Relaxed structures from a DFT study of a Si dangling bond (backed by three O) near the interface of SiO2 on Si(001)

They can include metastable forms and reference structures, such as a clean host or a free molecule. Learned potentials proposed many of the starting structures, and made any amorphous part.

A reaction's end (H7O86Si166, charge +1), relaxed in r2SCAN:
259
Lattice="12.1738 0 0 0 12.1738 0 -0.3008 0.1299 29.8115" pbc="T T T"
O 0.974 8.326 0.003
O 5.982 6.068 0.105
Si 9.365 11.249 0.115
O 3.817 1.388 0.216
Si 2.468 8.946 0.416
Si 2.268 0.92 0.544
O 10.425 10.09 0.48
Si 4.495 5.548 0.642
Si 11.734 7.678 0.634
Si 7.12 10.566 0.634
Si 5.294 1.919 0.709
Si 11.915 3.91 0.731
Si 7.468 6.616 0.679
Si 9.567 3.285 0.893
O 9.884 0.307 1.012
Si 2.33 10.981 1.688
Si 3.526 7.336 1.829
Si 6.12 0.078 1.932
Si 1.121 2.435 1.949
Si 7.21 8.59 1.937
Si 10.914 9.433 1.925
Si 8.421 4.964 2.039
Si 12.108 5.869 1.985
Si 4.828 3.736 2.078
Si 9.668 1.396 2.219
Si 5.332 8.01 3.245
Si 0.52 10.419 3.168
Si 4.18 11.561 3.153
Si 2.923 3.142 3.318
Si 1.77 6.641 3.263
Si 9.047 9.097 3.334
Si 7.812 0.692 3.438
Si 6.65 4.286 3.416
Si 10.255 5.557 3.389
Si 11.588 1.785 3.451
Si 1.13 8.552 4.546
Si 3.551 1.224 4.567
Si 5.999 6.182 4.647
Si 4.758 9.806 4.634
Si 10.883 3.682 4.697
Si 2.37 4.919 4.727
Si 8.449 10.966 4.674
Si -0.043 12.114 4.726
Si 7.212 2.485 4.794
Si 9.658 7.346 4.763
Si 1.784 0.614 6.022
Si 5.337 1.839 6.025
Si 4.207 5.533 6.043
Si 11.527 7.976 6.023
Si 2.934 9.16 5.976
Si 6.601 10.374 6.015
Si 9.071 3.079 6.083
Si 0.526 4.31 6.051
Si 7.807 6.741 6.064
Si 10.267 11.564 6.052
Si 9.676 1.237 7.404
Si 1.147 2.46 7.373
Si 4.783 3.682 7.388
Si 8.434 4.91 7.419
Si -0.069 6.141 7.394
Si 3.571 7.359 7.382
Si 7.211 8.566 7.413
Si 10.884 9.762 7.421
Si 2.362 10.971 7.384
Si 5.992 12.201 7.383
Si 7.828 0.646 8.738
Si 2.961 3.086 8.744
Si 11.5 1.868 8.752
Si 6.606 4.279 8.765
Si 10.275 5.53 8.754
Si 1.756 6.733 8.751
Si 5.393 7.947 8.768
Si 9.048 9.152 8.777
Si 0.534 10.402 8.761
Si 4.177 11.579 8.75
Si -0.072 0.062 10.123
Si 3.566 1.253 10.094
Si 7.242 2.466 10.121
Si 10.904 3.706 10.117
Si 2.374 4.907 10.116
Si 5.99 6.104 10.135
Si 9.644 7.313 10.14
Si 1.125 8.557 10.095
Si 4.789 9.773 10.119
Si 8.44 11.006 10.105
Si 5.395 1.854 11.448
Si 2.951 9.146 11.443
Si 1.75 0.673 11.485
Si 9.071 3.11 11.479
Si 0.572 4.297 11.486
Si 4.17 5.509 11.521
Si 7.819 6.688 11.51
Si 11.484 7.937 11.466
Si 6.615 10.402 11.465
Si 10.262 11.635 11.464
Si 6 0.058 12.829
Si 9.692 1.304 12.838
Si 4.812 3.652 12.845
Si -0.022 6.126 12.831
Si 7.198 8.558 12.793
Si 10.833 9.776 12.777
Si 2.333 10.969 12.767
Si 1.186 2.494 12.896
Si 8.452 4.878 12.922
Si 3.531 7.361 12.861
Si 8.996 9.201 14.134
Si 0.504 10.337 14.095
Si 4.142 11.556 14.128
Si 7.831 0.751 14.167
Si 11.51 1.907 14.236
Si 10.36 5.527 14.192
Si 5.381 7.98 14.162
Si 3.049 3.044 14.278
Si 6.579 4.241 14.278
Si 1.746 6.735 14.283
Si 8.384 11.076 15.449
Si -0.092 12.144 15.447
Si 5.982 6.174 15.498
Si 9.731 7.41 15.456
Si 4.786 9.784 15.545
Si 3.582 1.125 15.601
Si 10.921 3.727 15.641
Si 2.507 4.911 15.614
Si 1.052 8.596 15.605
Si 7.165 2.413 15.742
Si 7.948 6.596 16.66
Si 1.8 0.127 16.814
Si 2.863 9.387 16.845
Si 6.455 10.913 16.782
Si 10.281 11.45 16.756
Si 8.895 3.566 16.899
Si 0.672 4.352 16.924
Si 11.243 8.48 16.926
Si 5.538 1.041 16.952
Si 4.309 5.591 17.028
O 8.286 5.07 17.156
O 10.717 9.971 17.309
O 2.494 10.903 17.447
O 0.404 5.808 17.604
H 4.8 4.377 17.751
H 10.038 0.177 17.915
O 7.838 7.64 17.913
O 1.306 0.78 18.23
O 1.01 3.373 18.2
O 3.089 8.467 18.2
O 6.863 10.174 18.207
O 9.235 3.095 18.435
O 11.342 7.855 18.434
Si 4.148 7.313 18.671
Si 7.032 8.681 18.833
H 3.472 11.446 18.849
Si 11.707 6.347 18.853
O 10.37 5.462 18.978
O 5.538 8.086 19.005
Si 4.552 1.373 19.108
Si 1.563 2.136 19.056
O 3.189 2.247 19.246
Si 9.677 4.145 19.598
O 3.948 11.894 19.61
O 3.702 6.725 20.146
O 0.406 6.3 20.19
O 7.852 8.812 20.215
O 5.561 1.796 20.264
O 8.404 4.631 20.438
O 0.802 1.992 20.473
O 10.772 3.419 20.502
O 6.066 5.733 20.77
H 1.953 10.937 20.821
O 10.614 0.871 21.14
O 8.022 1.46 21.078
H 2.413 7.862 21.088
O 8.741 11.141 21.12
Si 11.543 2.208 21.205
Si 3.315 11.318 21.167
Si 4.706 6.354 21.39
Si 6.563 1.95 21.537
Si 7.247 4.905 21.501
Si 8.131 9.703 21.536
Si 9.138 0.431 21.654
Si 0.521 6.937 21.668
O 1.706 8.037 21.722
O 4.194 10.092 21.677
O 6.639 3.487 22.006
O 11.305 7.656 22.048
O 3.442 0.414 22.116
O 5.07 7.703 22.193
O 4.013 5.236 22.321
O 6.706 9.855 22.282
O 9.175 9.035 22.545
Si 5.248 9.252 22.597
O 5.927 1.056 22.736
O 11.783 2.65 22.737
O 0.771 5.681 22.654
O 7.735 5.773 22.776
Si 4.381 1.144 23.236
O 3.929 2.68 23.176
O 9.954 4.549 23.201
Si 10.377 8.222 23.232
O 9.033 0.529 23.263
Si 3.881 4.233 23.588
Si 10.994 3.505 23.869
Si 8.931 5.619 23.862
O 9.71 7.013 24.085
Si 1.073 5.301 24.188
O 11.282 9.121 24.233
O 4.984 9.432 24.185
O 2.448 4.479 24.273
O 11.29 0.221 24.462
Si 9.843 0.922 24.601
O 4.218 0.404 24.66
O -0.101 4.327 24.747
O 5.045 4.516 24.679
O 10.095 2.509 24.762
O 1.684 11.974 24.95
O 1.156 6.657 25.042
O 4.797 7.054 25.122
O 8.377 5.09 25.271
Si 5.431 8.504 25.454
O 7.056 8.492 25.595
Si 0.211 12.142 25.611
Si 11.172 9.36 25.845
Si 3.066 12.257 25.761
O 9.048 0.429 25.89
Si 4.94 5.624 25.861
O 9.579 9.415 26.094
O -0.249 10.734 26.303
Si 1.116 7.364 26.495
O 2.256 8.513 26.514
O 0.314 1.304 26.563
O 11.857 8.117 26.643
Si 8.064 9.258 26.622
O 2.905 1.39 26.708
O 6.275 5.755 26.748
O 3.294 10.995 26.732
Si 7.74 5.07 26.752
O 3.663 5.253 26.756
O 7.445 10.743 26.816
O 4.814 8.975 26.875
O 7.436 3.551 27.19
Si 8.267 12.087 27.188
Si 3.318 9.47 27.267
Si 1.558 1.919 27.455
O 1.753 3.539 27.609
O 1.378 6.196 27.604
O 7.262 1.032 27.756
Si 2.476 4.997 27.817
O 8.729 5.871 27.758
O 8.159 8.461 28.021
Si 7.28 2.511 28.409
O 9.32 11.722 28.358
Si 8.739 7.147 28.795
O 1.281 1.197 28.879
O 3.027 9.377 28.855
H -0.158 4.28 29.134
O 5.89 2.607 29.25
H 6.031 10.482 29.202
O 8.562 2.794 29.344
O 3.172 5.144 29.273
O 10.27 7.424 29.319

A reaction's end (H7O86Si166, charge +1), relaxed in r2SCAN:
259
Lattice="12.1738 0 0 0 12.1738 0 -0.3008 0.1299 29.8115" pbc="T T T"
O 0.982 8.329 0.004
O 5.984 6.075 0.102
Si 9.372 11.258 0.112
O 3.802 1.397 0.206
Si 2.471 8.958 0.411
O 10.428 10.093 0.472
Si 2.256 0.93 0.556
Si 7.124 10.574 0.628
Si 5.282 1.922 0.703
Si 11.912 3.917 0.732
Si 4.498 5.56 0.653
Si 7.467 6.623 0.687
Si 11.747 7.684 0.65
Si 9.565 3.287 0.896
O 9.892 0.312 1.011
Si 2.328 10.988 1.688
Si 3.53 7.35 1.829
Si 6.115 0.084 1.924
Si 7.21 8.599 1.935
Si 10.916 9.443 1.924
Si 1.117 2.446 1.957
Si 8.419 4.967 2.04
Si 12.113 5.871 1.992
Si 4.827 3.739 2.076
Si 9.669 1.399 2.221
Si 5.333 8.019 3.246
Si 0.519 10.426 3.167
Si 4.178 11.566 3.15
Si 2.923 3.149 3.32
Si 1.774 6.648 3.264
Si 9.047 9.101 3.33
Si 7.808 0.695 3.432
Si 6.648 4.287 3.416
Si 10.253 5.56 3.389
Si 11.584 1.79 3.454
Si 1.127 8.556 4.543
Si 3.548 1.227 4.564
Si 5.995 6.185 4.642
Si 4.754 9.811 4.633
Si 10.877 3.685 4.697
Si 2.37 4.925 4.727
Si 8.444 10.969 4.668
Si -0.045 12.117 4.726
Si 7.208 2.485 4.791
Si 9.654 7.35 4.759
Si 1.783 0.616 6.02
Si 5.333 1.84 6.022
Si 0.523 4.313 6.047
Si 4.205 5.536 6.042
Si 11.524 7.978 6.017
Si 2.93 9.163 5.973
Si 6.597 10.377 6.012
Si 10.262 11.565 6.045
Si 9.065 3.079 6.081
Si 7.802 6.743 6.057
Si 9.668 1.235 7.398
Si 1.143 2.462 7.368
Si 4.776 3.683 7.382
Si 8.426 4.911 7.412
Si -0.075 6.142 7.388
Si 3.565 7.361 7.378
Si 7.203 8.566 7.407
Si 10.878 9.763 7.414
Si 2.358 10.972 7.381
Si 5.985 12.201 7.38
Si 7.82 0.646 8.734
Si 11.493 1.864 8.74
Si 2.955 3.085 8.739
Si 10.267 5.53 8.744
Si 1.75 6.732 8.744
Si 4.171 11.579 8.748
Si 6.597 4.28 8.757
Si 5.386 7.948 8.765
Si 9.041 9.152 8.766
Si 0.529 10.399 8.754
Si -0.078 0.058 10.111
Si 3.558 1.252 10.091
Si 7.227 2.467 10.113
Si 10.892 3.7 10.099
Si 2.367 4.906 10.109
Si 5.98 6.103 10.128
Si 9.635 7.314 10.129
Si 1.117 8.553 10.088
Si 4.782 9.771 10.118
Si 8.431 11.002 10.095
Si 5.385 1.855 11.446
Si 2.941 9.139 11.438
Si 10.255 11.626 11.447
Si 1.739 0.666 11.478
Si 9.059 3.11 11.461
Si 0.558 4.286 11.465
Si 4.162 5.505 11.516
Si 7.81 6.692 11.497
Si 11.473 7.934 11.456
Si 6.609 10.402 11.461
Si 5.992 0.057 12.825
Si 9.675 1.296 12.807
Si 4.795 3.649 12.847
Si -0.04 6.109 12.807
Si 7.188 8.556 12.788
Si 10.826 9.773 12.769
Si 2.318 10.96 12.76
Si 1.17 2.491 12.881
Si 8.443 4.88 12.903
Si 3.523 7.354 12.855
Si 8.989 9.202 14.127
Si 0.492 10.326 14.094
Si 4.129 11.549 14.113
Si 7.832 0.751 14.154
Si 11.484 1.895 14.202
Si 10.346 5.523 14.18
Si 5.37 7.985 14.16
Si 3.024 3.033 14.276
Si 6.577 4.247 14.261
Si 1.725 6.707 14.255
Si 9.729 7.41 15.448
Si 8.37 11.074 15.443
Si -0.108 12.154 15.425
Si 5.976 6.174 15.488
Si 4.765 9.787 15.544
Si 3.557 1.108 15.586
Si 10.898 3.707 15.611
Si 2.473 4.901 15.615
Si 1.041 8.552 15.572
Si 7.17 2.425 15.719
Si 7.943 6.611 16.651
Si 10.277 11.443 16.737
Si 1.773 0.098 16.805
Si 2.83 9.353 16.82
Si 6.431 10.932 16.768
Si 5.537 1.075 16.888
Si 8.89 3.582 16.901
Si 0.626 4.32 16.912
Si 11.251 8.469 16.922
Si 4.3 5.568 17.004
O 8.293 5.091 17.163
O 10.726 9.965 17.287
O 2.339 10.826 17.338
O 0.258 5.746 17.603
H 4.797 4.351 17.717
H 10.032 0.163 17.902
O 7.848 7.668 17.898
O 1.285 0.751 18.221
O 0.979 3.341 18.178
O 3.073 8.419 18.168
O 6.842 10.191 18.197
O 9.249 3.143 18.447
O 11.358 7.866 18.444
Si 4.148 7.289 18.639
Si 7.014 8.697 18.808
Si 11.662 6.351 18.882
Si 4.623 1.517 19.022
Si 1.558 2.107 19.029
O 5.54 8.062 18.977
O 10.271 5.568 19.129
O 3.179 2.258 19.196
Si 9.646 4.173 19.642
O 4.461 12.204 19.794
O 5.657 2.325 20.005
H 1.899 10.776 20.035
O 3.732 6.696 20.125
O 0.449 6.274 20.167
O 7.802 8.832 20.214
O 0.789 1.99 20.453
O 10.79 3.468 20.507
O 8.345 4.495 20.533
H 1.776 10.542 20.732
O 6.051 5.676 20.878
O 7.896 1.373 21.047
H 2.408 7.93 21
O 10.546 0.931 21.109
O 8.742 11.14 21.116
Si 11.538 2.227 21.181
Si 6.483 2.035 21.344
Si 4.335 11.858 21.332
Si 4.704 6.406 21.401
Si 8.238 9.662 21.524
Si 9.099 0.44 21.637
Si 7.22 4.841 21.61
Si 0.631 6.832 21.667
O 4.59 10.358 21.741
O 1.811 7.934 21.755
O 11.431 7.503 22.147
O 5.076 7.804 22.123
O 3.166 0.374 22.219
O 5.496 0.863 22.205
O 6.631 3.402 22.179
O 3.986 5.369 22.414
O 9.414 9.012 22.372
O 6.948 9.721 22.498
O 0.907 5.555 22.627
O 11.779 2.638 22.727
Si 5.414 9.279 22.66
O 7.727 5.731 22.855
O 3.948 2.789 23.112
O 9 0.57 23.248
Si 4.109 1.231 23.238
O 10.002 4.595 23.214
Si 10.479 8.186 23.23
Si 3.898 4.328 23.637
Si 11.01 3.507 23.86
Si 8.965 5.634 23.902
O 9.687 7.061 24.095
Si 1.103 5.273 24.199
O 11.335 9.12 24.24
O 5.036 9.432 24.225
O 2.489 4.475 24.386
O 11.279 0.237 24.461
Si 9.83 0.94 24.588
O 4.207 0.54 24.675
O 10.085 2.526 24.745
O -0.07 4.296 24.75
O 5.09 4.52 24.709
O 1.13 6.664 25.003
O 1.695 12.026 24.957
O 4.834 7.047 25.144
O 8.453 5.089 25.319
Si 5.471 8.493 25.491
O 7.094 8.475 25.619
Si 0.209 12.172 25.608
Si 11.206 9.374 25.846
Si 3.064 12.282 25.791
O 9.032 0.443 25.875
Si 4.991 5.627 25.903
O 9.612 9.432 26.092
O -0.222 10.756 26.296
Si 1.14 7.37 26.463
O 2.294 8.508 26.47
O 0.313 1.333 26.561
O 11.893 8.137 26.649
Si 8.104 9.256 26.633
O 3.346 10.983 26.681
O 2.905 1.384 26.766
Si 7.788 5.064 26.787
O 3.724 5.243 26.8
O 6.333 5.772 26.768
O 7.467 10.738 26.814
O 4.841 8.961 26.906
O 7.447 3.545 27.195
Si 8.273 12.092 27.187
Si 3.337 9.464 27.254
Si 1.545 1.935 27.481
O 1.765 3.551 27.613
O 1.413 6.2 27.563
O 7.257 1.028 27.75
Si 2.499 5.004 27.826
O 8.767 5.853 27.805
O 8.202 8.459 28.027
Si 7.275 2.504 28.415
O 9.332 11.739 28.353
Si 8.76 7.147 28.822
O 3.007 9.399 28.831
O 1.248 1.213 28.896
H -0.157 4.286 29.135
O 5.878 2.604 29.238
H 6.041 10.486 29.192
O 3.159 5.16 29.292
O 10.29 7.425 29.334
O 8.555 2.782 29.353

A reaction's end (H7O86Si166, charge +1), relaxed in r2SCAN:
259
Lattice="12.1738 0 0 0 12.1738 0 -0.3008 0.1299 29.8115" pbc="T T T"
O 0.985 8.326 -0.002
O 5.987 6.075 0.095
Si 9.372 11.25 0.119
O 3.814 1.389 0.197
Si 2.475 8.95 0.418
Si 2.266 0.922 0.543
O 10.427 10.085 0.48
Si 4.503 5.556 0.643
Si 11.747 7.678 0.639
Si 7.125 10.569 0.63
Si 5.295 1.913 0.695
Si 11.917 3.91 0.73
Si 7.473 6.624 0.674
Si 9.57 3.284 0.892
O 9.892 0.307 1.013
Si 2.33 10.983 1.687
Si 3.531 7.339 1.831
Si 6.118 0.078 1.927
Si 1.122 2.435 1.949
Si 7.213 8.592 1.935
Si 10.919 9.43 1.927
Si 8.423 4.966 2.032
Si 12.114 5.866 1.986
Si 4.833 3.733 2.065
Si 9.669 1.397 2.221
Si 5.336 8.011 3.246
Si 0.52 10.418 3.169
Si 4.18 11.56 3.152
Si 2.928 3.14 3.313
Si 1.774 6.64 3.264
Si 9.049 9.093 3.333
Si 7.811 0.69 3.434
Si 6.652 4.284 3.409
Si 10.255 5.555 3.387
Si 11.588 1.784 3.451
Si 1.129 8.549 4.546
Si 3.549 1.221 4.565
Si 5.997 6.177 4.644
Si 4.755 9.803 4.634
Si 10.88 3.679 4.696
Si 2.37 4.915 4.725
Si 8.446 10.962 4.671
Si -0.046 12.111 4.726
Si 7.209 2.482 4.79
Si 9.655 7.342 4.762
Si 1.782 0.61 6.021
Si 5.334 1.835 6.023
Si 0.524 4.306 6.049
Si 4.205 5.528 6.042
Si 11.524 7.971 6.022
Si 2.931 9.156 5.977
Si 6.598 10.369 6.014
Si 10.262 11.558 6.05
Si 9.067 3.073 6.081
Si 7.803 6.735 6.062
Si 9.668 1.229 7.401
Si 1.141 2.454 7.372
Si 4.776 3.676 7.385
Si 8.428 4.902 7.417
Si -0.074 6.134 7.394
Si 3.565 7.353 7.381
Si 7.203 8.559 7.412
Si 10.877 9.755 7.42
Si 2.356 10.966 7.384
Si 5.985 12.195 7.382
Si 7.82 0.638 8.737
Si 11.491 1.857 8.748
Si 2.954 3.078 8.743
Si 6.597 4.272 8.762
Si 10.268 5.522 8.753
Si 1.749 6.726 8.751
Si 5.385 7.939 8.77
Si 9.04 9.143 8.774
Si 0.526 10.394 8.761
Si 4.169 11.572 8.75
Si -0.082 0.052 10.122
Si 3.555 1.244 10.094
Si 7.227 2.457 10.118
Si 10.891 3.692 10.111
Si 2.365 4.898 10.115
Si 5.98 6.093 10.135
Si 9.632 7.304 10.14
Si 1.115 8.548 10.096
Si 4.778 9.764 10.121
Si 8.429 10.995 10.103
Si 5.383 1.844 11.449
Si 2.939 9.137 11.447
Si 1.739 0.66 11.486
Si 9.055 3.1 11.472
Si 0.559 4.278 11.477
Si 4.161 5.495 11.523
Si 7.807 6.678 11.51
Si 11.471 7.928 11.465
Si 6.603 10.394 11.465
Si 10.25 11.623 11.462
Si 9.668 1.292 12.829
Si -0.042 6.102 12.816
Si 7.181 8.547 12.793
Si 10.822 9.767 12.78
Si 2.32 10.959 12.774
Si 5.986 12.221 12.831
Si 1.174 2.482 12.895
Si 4.795 3.636 12.851
Si 8.434 4.864 12.921
Si 3.519 7.346 12.859
Si 8.98 9.194 14.132
Si 0.49 10.327 14.104
Si 4.13 11.547 14.134
Si 7.814 0.742 14.17
Si 11.485 1.895 14.217
Si 10.343 5.513 14.189
Si 5.363 7.976 14.166
Si 3.036 3.016 14.29
Si 6.565 4.222 14.282
Si 1.725 6.7 14.261
Si 9.714 7.399 15.45
Si -0.112 12.153 15.44
Si 5.965 6.161 15.491
Si 8.357 11.063 15.451
Si 3.568 1.099 15.624
Si 10.899 3.706 15.631
Si 2.487 4.89 15.614
Si 1.038 8.548 15.577
Si 4.762 9.776 15.555
Si 7.136 2.39 15.756
Si 7.931 6.584 16.652
Si 10.264 11.44 16.74
Si 1.769 0.101 16.821
Si 2.822 9.355 16.831
Si 6.426 10.914 16.789
Si 8.873 3.551 16.895
Si 0.648 4.322 16.918
Si 11.238 8.468 16.907
Si 5.513 1.034 16.993
Si 4.296 5.574 17.022
O 8.274 5.06 17.152
O 10.717 9.961 17.284
O 2.333 10.827 17.358
O 0.349 5.775 17.594
H 4.789 4.362 17.745
H 10.018 0.154 17.909
O 7.823 7.622 17.912
O 1.295 0.761 18.241
O 0.989 3.353 18.2
O 3.071 8.441 18.192
O 6.853 10.16 18.205
O 9.223 3.102 18.439
O 11.342 7.855 18.424
Si 4.138 7.3 18.659
Si 11.679 6.343 18.843
Si 7.018 8.67 18.824
Si 1.568 2.119 19.049
O 10.32 5.498 19.01
O 5.529 8.068 19.017
Si 4.59 1.422 19.18
O 3.181 2.256 19.258
Si 9.652 4.155 19.599
O 4.288 12.152 19.962
O 5.638 2.208 20.143
O 3.697 6.713 20.144
O 0.399 6.285 20.173
O 7.846 8.804 20.207
O 0.799 1.983 20.477
O 10.771 3.441 20.49
O 8.38 4.595 20.472
H 2.073 11.019 20.651
O 6.054 5.703 20.82
Si 3.435 11.349 21.047
O 10.592 0.895 21.141
O 7.987 1.452 21.071
H 2.397 7.873 21.051
O 8.741 11.143 21.115
Si 11.535 2.225 21.185
Si 4.694 6.363 21.391
Si 6.549 2.044 21.46
Si 8.134 9.699 21.518
Si 9.117 0.439 21.643
Si 7.253 4.911 21.554
Si 0.52 6.928 21.644
O 1.702 8.032 21.702
O 4.188 10.143 21.758
O 11.304 7.644 22.033
O 6.704 3.493 22.155
O 5.052 7.72 22.19
O 3.984 5.261 22.34
O 6.717 9.853 22.282
O 3.198 0.31 22.394
O 5.78 1.024 22.515
O 9.183 9.035 22.531
O 0.778 5.681 22.644
Si 5.26 9.26 22.608
O 11.784 2.669 22.722
O 7.752 5.832 22.788
H 2.435 12.268 22.984
O 3.899 2.699 23.194
O 9.951 4.571 23.196
Si 10.389 8.229 23.213
O 9.028 0.528 23.261
Si 4.401 1.2 23.302
Si 3.862 4.272 23.606
Si 10.989 3.522 23.851
Si 8.945 5.65 23.872
O 9.738 7.035 24.102
Si 1.059 5.314 24.183
O 11.308 9.139 24.196
O 5.014 9.446 24.2
O 2.43 4.482 24.296
O 11.344 0.264 24.398
Si 9.871 0.927 24.575
O 4.317 0.462 24.725
O 10.097 2.516 24.742
O -0.113 4.34 24.743
O 5.035 4.527 24.69
O 1.773 12.078 24.85
O 1.148 6.673 25.029
O 4.827 7.071 25.133
O 8.388 5.109 25.275
Si 5.468 8.518 25.465
Si 0.268 12.181 25.54
O 7.094 8.502 25.597
Si 3.12 0.114 25.789
Si 11.215 9.388 25.805
O 9.135 0.408 25.888
Si 4.953 5.642 25.874
O 9.627 9.466 26.08
O -0.15 10.757 26.21
O 0.375 1.313 26.518
Si 1.129 7.372 26.486
O 2.295 8.495 26.501
O 11.888 8.158 26.628
Si 8.112 9.276 26.612
O 2.945 1.4 26.742
O 3.266 10.985 26.7
Si 7.755 5.081 26.758
O 3.667 5.281 26.759
O 6.288 5.762 26.757
O 7.481 10.758 26.795
O 4.842 9.007 26.879
O 7.447 3.562 27.186
Si 8.313 12.094 27.177
Si 3.334 9.463 27.266
Si 1.579 1.934 27.465
O 1.77 3.55 27.6
O 1.373 6.201 27.593
O 7.3 1.046 27.708
Si 2.481 5.015 27.819
O 8.745 5.879 27.761
O 8.212 8.477 28.005
Si 7.293 2.51 28.398
O 9.342 11.727 28.363
Si 8.758 7.157 28.797
O 3.03 9.389 28.847
O 1.274 1.204 28.872
H -0.156 4.278 29.132
O 5.896 2.58 29.226
H 6.046 10.484 29.191
O 8.57 2.789 29.339
O 3.172 5.16 29.272
O 10.29 7.422 29.318
